Relaxed point defects in Hg2CdTe2Se (Cmc21)

Each is one defect in a periodic cell, named by the atoms that it adds and removes. Nearby atoms may have rearranged, and its site needn't be the most stable one. Unless it was free, the lattice is the bulk crystal's, which may come from another functional.

One interstitial Li atom (Cd16Hg32LiSe16Te32, charge +1), relaxed in r2SCAN+rVV10:
97
Lattice="0 -15.6001 0 -13.5337 -7.8 0 0 -7.8 -14.8241" pbc="T T T"
Hg -11.345 -21.994 -14.813
Hg -2.209 -21.999 -14.81
Hg -8.966 -18.11 -14.811
Hg -4.572 -18.108 -14.816
Hg -11.325 -29.785 -14.739
Hg -2.22 -14.187 -14.734
Te -11.32 -24.695 -13.973
Se -6.767 -24.641 -13.977
Se -6.768 -16.819 -13.967
Te -2.221 -9.098 -13.968
Te -8.973 -20.79 -13.928
Te -4.572 -20.787 -13.925
Se -0.013 -20.73 -13.933
Te -11.34 -16.893 -13.94
Te -2.196 -16.897 -13.942
Te -8.933 -12.999 -13.937
Te -4.606 -12.996 -13.937
Se 0 -12.927 -13.929
Cd -6.768 -24.591 -11.332
Cd -13.53 -20.673 -11.281
Cd -0.008 -20.673 -11.284
Cd -6.762 -16.745 -11.323
Hg -11.332 -24.802 -11.157
Hg -2.198 -9.201 -11.151
Hg -8.924 -20.891 -11.11
Hg -4.604 -20.892 -11.106
Hg -11.346 -17.002 -11.119
Hg -2.185 -17 -11.121
Hg -8.95 -13.099 -11.106
Hg -4.584 -13.098 -11.107
Te -8.965 -26.006 -10.255
Te -11.318 -22.109 -10.265
Te -2.216 -22.112 -10.259
Te -8.955 -18.196 -10.263
Te -4.576 -18.196 -10.258
Te -11.334 -14.308 -10.25
Te -4.571 -10.405 -10.258
Se -13.523 -26.048 -10.229
Se -6.767 -22.184 -10.223
Se -6.768 -14.368 -10.188
Te -2.203 -14.308 -10.246
Se -0.009 -10.448 -10.227
Cd -13.522 -26.083 -7.586
Cd -6.784 -22.203 -7.574
Cd -0.024 -10.474 -7.584
Hg -11.528 -22.153 -7.478
Hg -9.068 -18.095 -7.474
Hg -4.471 -18.103 -7.466
Cd -6.778 -14.501 -7.542
Hg -4.647 -10.364 -7.451
Hg -2.043 -6.545 -7.463
Hg -11.357 -14.179 -7.441
Hg -2.194 -14.178 -7.433
Hg -8.912 -10.353 -7.444
Te -9.046 -20.816 -6.586
Te -4.515 -20.818 -6.581
Te -11.285 -24.745 -6.49
Se -6.772 -16.956 -6.462
Te -11.363 -16.854 -6.512
Te -2.177 -16.856 -6.509
Te -8.965 -13.025 -6.531
Te -4.589 -13.028 -6.528
Se -0.009 -12.909 -6.525
Te -2.269 -9.151 -6.497
Se -6.774 -9.03 -6.533
Se -0.008 -5.115 -6.524
Li -6.789 -19.366 -5.286
Cd -13.507 -12.877 -3.877
Cd -0.033 -12.878 -3.877
Cd -6.761 -8.948 -3.891
Hg -9.086 -20.965 -3.76
Cd -6.777 -16.581 -3.799
Hg -11.272 -17.021 -3.69
Hg -2.255 -17.023 -3.686
Hg -9.036 -13.031 -3.719
Hg -4.51 -13.039 -3.716
Hg -11.344 -9.172 -3.653
Hg -2.182 -9.18 -3.667
Hg -4.443 -5.361 -3.749
Te -8.904 -18.236 -2.856
Te -4.634 -18.228 -2.865
Se -6.768 -6.495 -2.906
Te -11.39 -22.098 -2.763
Se -13.51 -18.252 -2.836
Te -11.329 -14.325 -2.81
Te -2.212 -14.327 -2.809
Se -6.774 -14.205 -2.799
Te -8.96 -10.368 -2.812
Te -4.568 -10.37 -2.816
Te -2.145 -6.507 -2.761
Se -0.021 -2.652 -2.831
Cd -6.77 -6.622 -0.264
Cd -13.531 -18.318 -0.191
Cd -6.772 -14.405 -0.162
Cd -0.007 -2.712 -0.186
Hg -8.961 -18.126 -0.016
Hg -4.576 -18.126 -0.034
